Relaxed structures from a DFT study of gaseous InMe(OiPr); name: isopropoxo(methyl)indium

They can include metastable forms and fragments. An ion may have rearranged or come apart. Learned potentials proposed many of the starting structures.

The neutral form of InMe(OiPr) (4 C, 10 H, 1 In and 1 O atoms, doublet), relaxed in ωB97X-D3(BJ):
16
pbc="F F F"
In -0.729 1.182 -1.082
C -0.075 3.217 -1.54
H 0.102 3.319 -2.621
H 0.856 3.391 -0.981
H -0.848 3.934 -1.229
C -0.788 -1.112 1.612
C 0.48 -0.938 0.776
C 0.592 -2.011 -0.308
O 0.558 0.357 0.225
H -0.811 -2.089 2.121
H -1.682 -1.045 0.965
H -0.854 -0.32 2.374
H 1.351 -1.047 1.453
H -0.28 -1.958 -0.985
H 0.624 -3.024 0.124
H 1.504 -1.856 -0.904

The cation of InMe(OiPr) (4 C, 10 H, 1 In and 1 O atoms, charge +1, singlet), relaxed in ωB97X-D3(BJ):
16
pbc="F F F"
In 0.27 1.375 0.702
C -0.357 3.348 0.572
H -1.431 3.361 0.338
H 0.215 3.848 -0.223
H -0.172 3.835 1.541
C -0.961 -1.693 0.371
C 0.529 -1.472 0.169
C 0.907 -1.221 -1.281
O 0.975 -0.363 0.991
H -1.317 -2.574 -0.183
H -1.535 -0.822 -0.012
H -1.199 -1.833 1.436
H 1.093 -2.334 0.56
H 0.349 -0.346 -1.68
H 0.647 -2.078 -1.92
H 1.985 -1.029 -1.381

The anion of InMe(OiPr) (4 C, 10 H, 1 In and 1 O atoms, charge -1, singlet), relaxed in ωB97X-D3(BJ):
16
pbc="F F F"
In -1.863 -1.816 0.917
C 0.289 -2.149 1.637
H 0.936 -2.505 0.81
H 0.294 -2.927 2.425
H 0.759 -1.238 2.055
C 0.011 0.886 -1.995
C -0.16 0.372 -0.557
C 0.061 1.514 0.449
O -1.415 -0.196 -0.4
H -0.133 0.056 -2.707
H -0.755 1.652 -2.211
H 1.012 1.327 -2.164
H 0.65 -0.373 -0.379
H -0.038 1.128 1.476
H -0.709 2.292 0.301
H 1.06 1.977 0.345
